Relaxed structures from a DFT study of Bi on As's site at the Ga core of the 90° Shockley partial in GaAs (F-43m)

They can include metastable forms and reference structures, such as a clean host or a free molecule. Learned potentials proposed many of the starting structures, and made any amorphous part.

The defect in the dipole's cell (As287BiGa288, charge -2, net moment 2 μB), relaxed in r2SCAN:
576
Lattice="19.6274 -19.6999 0.0151 21.968 19.6999 -0.0305 0 0 16.0337" pbc="T T T"
As 20.434 -16.829 0.036
Ga 22.72 -15.998 0.026
As 15.679 -13.545 0.028
As 22.621 -13.541 0.016
Ga 17.996 -12.718 0.025
As 10.98 -10.268 0.031
As 17.967 -10.255 0.016
Ga 20.285 -9.436 0.01
As 20.321 -6.976 0.006
Ga 29.485 -6.221 0
Ga 8.595 -6.123 0.019
Ga 15.705 -6.144 0.008
As 36.204 -3.755 0.015
As 8.45 -3.662 0
Ga 3.806 -2.868 0.032
As 18.539 -0.417 0
As 38.209 -0.431 0.008
Ga 35.87 0.344 0.021
As 35.442 2.809 0.027
As 21.146 2.877 -0.01
Ga 37.748 3.692 0.017
Ga 16.64 3.758 -0.005
As 30.604 6.091 0.019
As 16.709 6.194 -0.002
As 23.584 6.162 -0.008
Ga 32.944 6.94 0.011
Ga 19.003 7.002 -0.007
Ga 25.918 6.969 -0.004
As 19.019 9.448 0
As 25.946 9.432 -0.001
Ga 14.428 10.225 0.013
Ga 21.319 10.267 -0.004
Ga 28.272 10.254 0.01
As 14.396 12.659 0.047
As 21.278 12.719 0.001
As 28.244 12.721 0
Ga 16.673 13.506 0
Ga 23.581 13.541 -0.001
As 23.473 15.994 0.001
Ga 18.834 16.81 0.004
Ga 31.809 -3.005 0.127
As 3.475 -0.415 0.103
Ga 1.141 0.414 0.063
Ga 7.892 0.42 0.051
Ga 30.606 3.6 0.051
Ga 13.89 0.617 0.276
As 32.288 -0.654 0.505
Ga 11.644 0.598 1.314
Bi 12.254 -3.541 1.821
As 28.735 -0.477 1.912
Ga 24.329 0.422 1.919
As 10.97 2.929 1.895
Ga 8.703 7.018 1.943
As 16.98 -16.829 2.043
Ga 19.279 -15.994 2.039
As 19.168 -13.538 2.026
As 26.045 -13.5 1.991
Ga 14.47 -12.761 2.034
Ga 21.471 -12.719 2.018
As 14.465 -10.277 2.02
As 21.435 -10.262 2.011
As 28.306 -10.253 1.982
Ga 30.617 -9.497 1.991
Ga 9.798 -9.424 2.038
Ga 16.796 -9.442 2.022
Ga 23.735 -9.433 2.006
As 30.607 -7.075 1.99
As 16.842 -6.97 2.023
As 23.761 -6.982 2
As 9.801 -6.941 2.026
Ga 12.175 -6.221 1.951
Ga 19.178 -6.15 2.012
Ga 26.066 -6.175 1.99
As 5.024 -3.67 2.043
As 19.311 -3.689 2.014
As 26.155 -3.721 1.982
Ga 21.646 -2.856 1.993
Ga 28.46 -2.933 1.978
Ga 35.103 -2.912 2.031
Ga 14.872 -2.742 1.992
As 34.667 -0.516 1.95
As 21.971 -0.408 1.978
Ga 17.535 0.449 2.035
Ga 39.282 0.413 2.021
As 4.239 2.872 2.015
As 17.731 2.897 2.001
As 24.64 2.868 1.976
Ga 34.171 3.541 2.033
Ga 20.033 3.717 1.999
Ga 27.019 3.652 1.98
Ga 6.488 3.76 1.969
Ga 13.21 3.825 1.967
As 27.087 6.124 1.992
As 34.103 6.054 2.012
As 13.27 6.243 1.996
As 20.132 6.17 1.999
Ga 29.436 6.923 2.03
Ga 15.574 6.996 2.002
Ga 22.442 6.993 1.999
As 15.578 9.43 2.013
As 22.473 9.449 2.003
As 29.449 9.408 2.014
Ga 17.866 10.259 2.005
Ga 24.789 10.271 2.003
As 17.822 12.704 2.009
As 24.761 12.731 2.006
Ga 20.109 13.532 2.005
Ga 27.079 13.568 2.01
As 19.997 15.979 2.005
Ga 22.276 16.815 2.001
As 21.976 19.272 2.012
Ga 32.887 -6.258 2.086
Ga 7.339 -2.781 2.072
As 15.253 -0.338 2.072
Ga 4.665 0.424 2.088
As 31.714 2.742 2.096
As 32.858 -3.835 2.153
As 7.049 -0.327 2.209
Ga 31.019 0.349 2.294
As 11.748 -0.333 3.668
Ga 27.641 0.388 3.893
Ga 35.817 0.382 3.948
Ga 9.858 3.808 3.923
As 9.847 6.238 3.938
As 20.438 -16.828 4.042
Ga 22.727 -15.998 4.036
As 15.682 -13.55 4.034
As 22.617 -13.546 4.023
Ga 17.998 -12.722 4.029
Ga 24.906 -12.72 4.011
As 10.981 -10.275 4.036
As 17.97 -10.262 4.022
As 24.862 -10.274 4.006
Ga 27.158 -9.474 3.991
Ga 13.313 -9.421 4.031
Ga 20.286 -9.442 4.015
As 20.324 -6.984 4.011
As 27.154 -7.043 3.993
As 13.334 -6.941 4.012
Ga 29.464 -6.326 3.99
Ga 22.635 -6.153 4.003
Ga 15.684 -6.114 4.023
Ga 8.671 -6.009 4.042
As 29.46 -3.916 3.965
As 22.756 -3.698 3.995
As 36.221 -3.742 4.039
Ga 3.777 -2.878 4.035
Ga 25.069 -2.877 3.982
Ga 18.195 -2.848 4.035
As 3.452 -0.421 4.035
As 25.336 -0.425 3.965
As 38.181 -0.429 4.017
Ga 1.13 0.415 4.028
Ga 20.877 0.425 4.018
As 28.154 2.815 4.007
As 35.436 2.835 4.032
As 14.286 2.882 3.958
As 21.16 2.877 3.998
As 7.575 3.002 3.995
Ga 16.582 3.696 4
Ga 23.495 3.702 3.987
Ga 37.752 3.69 4.011
As 16.681 6.151 4.006
As 23.599 6.164 3.996
Ga 32.944 6.929 4.018
Ga 12.138 7.025 3.997
Ga 18.981 6.976 4.003
Ga 25.932 6.981 3.995
As 12.13 9.449 3.999
As 19.006 9.428 4.007
As 25.969 9.452 4.002
Ga 14.437 10.216 4.022
Ga 21.306 10.257 4.007
Ga 28.301 10.293 4.012
As 14.416 12.641 4.05
As 21.266 12.71 4.01
As 28.304 12.78 4.008
Ga 16.68 13.515 4.021
Ga 23.568 13.533 4.007
As 23.451 15.986 4.006
Ga 18.85 16.818 4.014
As 15.828 -3.643 4.06
As 8.656 -3.494 4.067
Ga 11.102 -2.702 4.053
As 18.534 -0.4 4.077
Ga 14.055 0.409 4.058
Ga 30.586 3.589 4.094
As 30.598 6.082 4.057
Ga 31.683 -3.042 4.157
Ga 8.079 0.614 4.303
As 31.173 -0.637 4.608
Ga 10.311 0.638 5.351
As 28.886 -0.627 5.725
As 10.94 2.954 5.917
Ga 19.269 -16.001 6.046
As 19.162 -13.543 6.037
As 26.043 -13.502 6.027
Ga 14.511 -12.724 6.041
Ga 21.466 -12.725 6.029
As 14.491 -10.257 6.028
As 21.429 -10.268 6.021
As 28.307 -10.258 5.994
Ga 30.609 -9.475 6.017
Ga 9.82 -9.403 6.038
Ga 16.815 -9.43 6.026
Ga 23.729 -9.441 6.008
As 30.6 -7.051 6.018
As 16.853 -6.967 6.017
As 23.751 -6.992 6.007
As 9.826 -6.907 6.041
Ga 19.187 -6.154 6.016
Ga 26.057 -6.198 5.998
Ga 12.17 -6.055 6.017
As 26.126 -3.753 5.99
As 4.978 -3.705 6.037
As 19.336 -3.699 6.021
Ga 28.43 -3.025 5.951
Ga 21.664 -2.863 6.009
Ga 35.067 -2.903 6.03
Ga 7.272 -2.815 6.039
As 21.981 -0.415 6.014
As 34.805 -0.445 5.99
Ga 24.296 0.436 5.987
Ga 39.299 0.415 6.018
As 4.234 2.877 6.028
As 17.698 2.872 6.008
As 24.626 2.881 5.999
Ga 13.235 3.728 5.972
Ga 20.016 3.694 5.999
Ga 26.989 3.691 5.986
Ga 34.247 3.673 6.049
Ga 6.497 3.757 6.025
As 34.156 6.141 6.026
As 13.259 6.175 5.987
As 20.123 6.153 6.005
As 27.082 6.154 6.006
Ga 8.708 7.006 5.959
Ga 15.555 6.977 6.011
Ga 22.437 6.977 6
Ga 29.431 6.96 6.038
As 15.571 9.417 6.026
As 22.467 9.434 6.008
As 29.458 9.442 6.022
Ga 17.863 10.246 6.012
Ga 24.783 10.253 6.007
As 17.827 12.69 6.018
As 24.747 12.711 6.008
Ga 20.111 13.534 6.016
Ga 27.061 13.542 6.007
As 20.005 15.985 6.019
Ga 22.286 16.823 6.016
As 22.016 19.284 6.021
As 16.966 -16.83 6.053
Ga 32.896 -6.269 6.063
As 32.856 -3.847 6.113
As 12.229 -3.562 6.055
Ga 14.646 -2.77 6.063
As 6.752 -0.399 6.103
Ga 4.474 0.414 6.073
Ga 17.331 0.427 6.07
As 31.911 2.819 6.104
As 14.937 -0.321 6.204
Ga 32.505 0.417 6.343
As 10.2 -0.382 7.647
Ga 27.895 0.403 7.849
Ga 10.812 -2.771 7.942
As 25.495 -0.422 7.92
Ga 9.869 3.79 7.935
Ga 22.72 -15.999 8.042
As 15.681 -13.548 8.049
As 22.622 -13.541 8.032
Ga 17.997 -12.718 8.043
Ga 24.901 -12.681 8.018
As 10.982 -10.259 8.049
As 17.969 -10.255 8.035
As 24.87 -10.24 8.014
Ga 13.314 -9.423 8.026
Ga 20.287 -9.438 8.028
Ga 27.173 -9.443 7.997
As 20.322 -6.978 8.025
As 27.184 -7.003 8.003
As 13.353 -6.947 7.998
Ga 22.639 -6.152 8.015
Ga 29.486 -6.221 8.016
Ga 8.593 -6.114 8.045
Ga 15.701 -6.14 8.022
As 29.523 -3.784 7.994
As 36.202 -3.755 8.031
As 8.498 -3.656 8.046
As 15.833 -3.682 8.016
As 22.769 -3.693 8.014
Ga 18.192 -2.865 8.017
Ga 25.088 -2.863 7.994
As 18.533 -0.42 8.018
As 38.208 -0.432 8.023
Ga 35.87 0.344 8.037
Ga 20.853 0.426 7.997
As 28.194 2.847 7.962
As 35.442 2.809 8.044
As 7.631 2.884 8.006
As 21.143 2.875 8.007
As 14.362 3.007 8.008
Ga 23.478 3.706 8.001
Ga 37.748 3.69 8.036
Ga 16.643 3.76 8.013
As 30.607 6.096 8.037
As 9.839 6.22 7.963
As 16.71 6.195 8.015
As 23.585 6.162 8.01
Ga 32.946 6.946 8.03
Ga 12.139 6.992 7.988
Ga 19.003 7.002 8.011
Ga 25.918 6.971 8.013
As 12.133 9.42 7.994
As 19.019 9.448 8.017
As 25.948 9.433 8.016
Ga 14.428 10.226 8.03
Ga 21.318 10.267 8.014
Ga 28.275 10.257 8.028
As 21.277 12.718 8.018
As 28.245 12.723 8.019
Ga 16.673 13.506 8.016
Ga 23.579 13.54 8.016
As 23.467 15.993 8.02
Ga 18.832 16.81 8.019
As 20.434 -16.829 8.052
Ga 31.811 -3.005 8.143
Ga 3.798 -2.87 8.054
As 3.47 -0.416 8.12
Ga 1.137 0.414 8.079
Ga 7.909 0.401 8.083
Ga 30.608 3.603 8.069
As 14.396 12.66 8.063
Ga 13.886 0.626 8.29
As 32.289 -0.654 8.521
Ga 11.643 0.618 9.325
As 12.245 -3.57 9.87
As 28.738 -0.476 9.929
Ga 24.329 0.423 9.936
As 10.97 2.941 9.914
As 19.17 -13.539 10.043
As 26.044 -13.5 10.006
Ga 14.469 -12.758 10.05
Ga 21.472 -12.72 10.034
As 14.466 -10.27 10.036
As 21.438 -10.264 10.028
As 28.304 -10.247 9.999
Ga 30.617 -9.496 10.009
Ga 16.798 -9.437 10.039
Ga 23.737 -9.434 10.022
As 30.607 -7.074 10.007
As 16.837 -6.966 10.041
As 23.764 -6.984 10.017
As 9.827 -6.898 10.042
Ga 19.174 -6.152 10.029
Ga 26.068 -6.175 10.006
Ga 12.178 -6.054 9.969
As 19.305 -3.691 10.032
As 26.162 -3.722 9.998
Ga 21.642 -2.856 10.01
Ga 28.465 -2.933 9.995
Ga 35.103 -2.912 10.048
Ga 14.687 -2.806 10
As 34.669 -0.517 9.967
As 21.969 -0.408 9.996
Ga 17.498 0.417 10.047
Ga 39.281 0.411 10.037
As 4.239 2.872 10.031
As 17.717 2.875 10.017
As 24.641 2.871 9.993
Ga 34.172 3.541 10.05
Ga 20.021 3.705 10.015
Ga 27.022 3.657 9.997
Ga 6.489 3.76 9.982
Ga 13.213 3.828 9.985
As 27.094 6.132 10.009
As 34.104 6.056 10.029
As 13.271 6.246 10.013
As 20.127 6.161 10.016
Ga 29.445 6.937 10.047
Ga 8.699 7.026 9.96
Ga 15.575 6.997 10.02
Ga 22.438 6.988 10.015
As 15.578 9.43 10.03
As 22.471 9.445 10.02
As 29.464 9.427 10.031
Ga 17.865 10.259 10.022
Ga 24.787 10.269 10.02
As 17.821 12.704 10.026
As 24.758 12.729 10.023
Ga 20.108 13.531 10.022
Ga 27.076 13.567 10.027
As 19.992 15.978 10.021
Ga 22.268 16.814 10.017
As 21.972 19.271 10.028
As 16.982 -16.832 10.059
Ga 19.278 -15.995 10.055
Ga 9.819 -9.393 10.054
Ga 32.887 -6.257 10.103
As 5.02 -3.672 10.059
Ga 7.34 -2.794 10.093
As 15.209 -0.395 10.08
Ga 4.657 0.424 10.103
As 31.716 2.744 10.113
As 32.859 -3.834 10.17
As 7.036 -0.338 10.227
Ga 31.021 0.349 10.311
As 11.754 -0.356 11.649
Ga 11.192 -2.751 11.91
Ga 27.643 0.389 11.908
Ga 9.853 3.82 11.937
As 15.685 -13.555 12.045
As 22.617 -13.546 12.039
Ga 17.999 -12.723 12.044
Ga 24.905 -12.719 12.026
As 17.972 -10.262 12.037
As 24.862 -10.274 12.023
Ga 27.157 -9.473 12.009
Ga 13.305 -9.397 12.03
Ga 20.288 -9.443 12.03
As 20.325 -6.986 12.026
As 27.155 -7.042 12.011
As 13.322 -6.904 12.008
Ga 29.465 -6.326 12.007
Ga 22.636 -6.154 12.018
Ga 15.678 -6.11 12.043
As 29.463 -3.916 11.983
As 22.761 -3.7 12.006
Ga 3.764 -2.879 12.043
Ga 25.073 -2.877 11.996
Ga 18.16 -2.847 12.033
As 3.443 -0.422 12.049
As 25.338 -0.425 11.981
As 38.181 -0.43 12.035
Ga 1.124 0.415 12.044
Ga 20.867 0.424 12.031
Ga 35.817 0.381 11.965
As 28.155 2.817 12.023
As 35.437 2.834 12.048
As 14.286 2.875 11.972
As 21.155 2.875 12.014
As 7.572 3.009 12.01
Ga 16.581 3.691 12.015
Ga 23.492 3.701 12.003
Ga 37.753 3.686 12.025
As 16.68 6.146 12.022
As 9.845 6.247 11.953
As 23.598 6.163 12.012
Ga 32.946 6.933 12.034
Ga 12.138 7.027 12.014
Ga 18.979 6.973 12.019
Ga 25.933 6.982 12.011
As 19.004 9.426 12.023
As 12.13 9.451 12.016
As 25.971 9.453 12.018
Ga 14.437 10.217 12.039
Ga 21.304 10.255 12.023
Ga 28.303 10.296 12.028
As 21.264 12.708 12.026
As 28.305 12.782 12.023
Ga 16.68 13.515 12.038
Ga 23.565 13.531 12.023
As 23.442 15.983 12.02
Ga 18.849 16.818 12.032
As 20.436 -16.828 12.058
Ga 22.725 -15.998 12.051
As 10.982 -10.268 12.051
Ga 8.669 -6.001 12.051
As 36.22 -3.742 12.057
As 15.776 -3.642 12.052
As 8.694 -3.493 12.057
As 18.519 -0.403 12.09
Ga 14.052 0.401 12.067
Ga 30.587 3.591 12.11
As 30.6 6.086 12.074
As 14.416 12.641 12.067
Ga 31.685 -3.042 12.175
Ga 8.068 0.619 12.303
As 31.174 -0.637 12.625
Ga 10.306 0.635 13.324
As 28.887 -0.627 13.742
As 10.942 2.948 13.915
As 26.042 -13.497 14.043
Ga 14.512 -12.727 14.045
Ga 21.466 -12.725 14.046
As 14.493 -10.263 14.019
As 21.429 -10.268 14.039
As 28.307 -10.257 14.013
Ga 30.609 -9.474 14.035
Ga 16.815 -9.43 14.038
Ga 23.729 -9.442 14.025
As 30.6 -7.051 14.036
As 16.853 -6.967 14.031
As 23.752 -6.992 14.024
Ga 19.186 -6.154 14.029
Ga 26.057 -6.198 14.015
Ga 12.167 -6.06 14.031
As 26.127 -3.753 14.006
As 4.971 -3.705 14.035
As 19.335 -3.699 14.01
As 12.216 -3.565 13.989
Ga 28.43 -3.024 13.968
Ga 21.663 -2.863 14.012
Ga 35.067 -2.903 14.049
Ga 7.264 -2.814 14.022
As 21.979 -0.415 14.025
As 34.806 -0.445 14.008
Ga 24.294 0.436 14
Ga 39.299 0.415 14.036
As 4.231 2.878 14.043
As 17.696 2.87 14.025
As 24.625 2.881 14.014
Ga 13.235 3.726 13.984
Ga 20.015 3.693 14.016
Ga 26.989 3.69 14.002
Ga 6.491 3.764 14.037
As 34.156 6.14 14.04
As 13.259 6.173 14.003
As 20.122 6.153 14.021
As 27.082 6.154 14.022
Ga 8.707 7.007 13.978
Ga 15.555 6.976 14.026
Ga 22.436 6.976 14.017
As 15.571 9.416 14.042
As 22.466 9.434 14.023
As 29.457 9.441 14.039
Ga 17.863 10.245 14.028
Ga 24.782 10.252 14.022
As 17.827 12.69 14.035
As 24.747 12.711 14.024
Ga 20.111 13.534 14.033
Ga 27.061 13.542 14.02
As 20.005 15.985 14.037
Ga 22.285 16.823 14.033
As 22.016 19.284 14.039
As 16.966 -16.83 14.07
Ga 19.269 -16.001 14.063
As 19.162 -13.543 14.053
Ga 9.819 -9.405 14.056
As 9.824 -6.91 14.05
Ga 32.897 -6.269 14.081
As 32.856 -3.847 14.131
Ga 14.637 -2.774 14.079
As 6.748 -0.396 14.106
Ga 4.47 0.414 14.083
Ga 17.326 0.425 14.089
As 31.911 2.819 14.121
Ga 34.247 3.672 14.065
Ga 29.43 6.959 14.055
As 14.931 -0.326 14.218
Ga 32.506 0.417 14.36
As 10.18 -0.324 15.626
Ga 10.7 -2.708 15.78
As 25.492 -0.422 15.934
Ga 27.892 0.402 15.865
Ga 9.872 3.776 15.943
Ga 24.9 -12.68 16.037
As 24.87 -10.24 16.032
Ga 13.324 -9.457 16.022
Ga 27.173 -9.443 16.016
As 13.367 -6.994 15.99
As 27.183 -7.004 16.021
Ga 22.638 -6.151 16.03
As 29.521 -3.784 16.011
As 15.877 -3.682 16.01
As 22.763 -3.692 16.024
Ga 18.223 -2.867 16.014
Ga 25.084 -2.863 16.008
Ga 20.856 0.427 16.011
As 28.192 2.844 15.979
As 7.623 2.895 16.018
As 14.357 3.002 16.023
Ga 23.48 3.706 16.017
As 9.841 6.21 15.977
Ga 12.139 6.99 16.004
As 12.133 9.418 16.01
